Relaxed structures from a DFT study of SiH(NMe2)3 adsorbed on bare Ti(0001)

They can include metastable forms and reference structures, such as a clean host or a free molecule. Learned potentials proposed many of the starting structures, and made any amorphous part.

A slab (C6H19N3SiTi64, net moment 3 μB), relaxed in vdW-DF2 with the first 32 atoms held:
93
Lattice="11.8977 0 0 -5.9488 10.3037 0 0 0 28.448" pbc="T T F"
Ti 0 1.717 5.08
Ti 2.975 1.717 5.08
Ti 5.949 1.717 5.08
Ti 8.924 1.717 5.08
Ti -1.487 4.294 5.08
Ti 1.487 4.294 5.08
Ti 4.461 4.294 5.08
Ti 7.436 4.294 5.08
Ti -2.975 6.869 5.08
Ti 0 6.869 5.08
Ti 2.975 6.869 5.08
Ti 5.949 6.869 5.08
Ti -4.461 9.445 5.08
Ti -1.487 9.445 5.08
Ti 1.487 9.445 5.08
Ti 4.461 9.445 5.08
Ti 1.487 0.859 7.43
Ti 4.461 0.859 7.43
Ti 7.436 0.859 7.43
Ti 10.41 0.859 7.43
Ti 0 3.435 7.43
Ti 2.975 3.435 7.43
Ti 5.949 3.435 7.43
Ti 8.924 3.435 7.43
Ti -1.487 6.011 7.43
Ti 1.487 6.011 7.43
Ti 4.461 6.011 7.43
Ti 7.436 6.011 7.43
Ti -2.975 8.586 7.43
Ti 0 8.586 7.43
Ti 2.975 8.586 7.43
Ti 5.949 8.586 7.43
Ti 7.456 4.317 9.82
Ti 5.94 6.759 9.815
Ti -3.085 6.86 9.839
Ti 3.044 6.871 9.843
Ti -0.001 6.96 9.83
Ti -1.443 9.435 9.821
Ti 2.941 1.671 9.865
Ti 5.964 1.741 9.875
Ti 8.963 1.689 9.88
Ti -1.439 4.255 9.861
Ti 1.396 4.311 9.854
Ti 4.4 4.266 9.878
Ti 1.458 9.438 9.875
Ti -4.461 9.526 9.876
Ti 4.444 9.515 9.879
Ti 0.037 1.765 9.955
Ti 5.954 8.517 11.946
Ti 8.921 3.438 12.011
Ti 5.989 3.483 12.033
Ti 1.469 6.049 11.992
Ti -1.482 6.058 11.956
Ti -2.927 8.602 11.99
Ti 7.493 0.844 12.096
Ti 4.392 0.855 12.063
Ti 2.828 3.36 12.053
Ti 4.45 5.986 12.09
Ti 7.411 5.994 12.115
Ti -0.019 8.621 12.125
Ti 2.967 8.615 12.066
Ti 10.516 0.915 12.271
Ti 1.481 0.854 12.5
Ti -0.072 3.531 12.472
H 5.915 10.029 13.118
H 2.998 10.302 13.146
C 2.999 1.896 13.959
H 3.931 1.405 14.294
H 3.115 2.952 14.266
N 1.855 1.231 14.633
Si 0.084 1.861 14.63
N 0.042 3.691 14.859
H 9.797 3.6 15.006
H 4.02 10.091 15.066
H 2.105 4.165 15.22
H -1.409 5.222 15.181
H -2.903 9.862 15.202
H 1.002 5.537 15.298
C -1.27 4.165 15.426
C 1.118 4.476 15.542
C 2.254 0.182 15.625
H -4.546 9.848 15.856
N -0.635 1.147 16.05
C 10.314 0.024 16.069
H 2.621 0.646 16.548
H -1.283 4.047 16.517
H 4.825 9.422 16.496
H 1.052 4.365 16.632
H 9.435 0.273 16.679
C -0.196 1.516 17.407
H 0.557 2.304 17.377
H 0.242 0.654 17.931
H -1.042 1.875 18.009
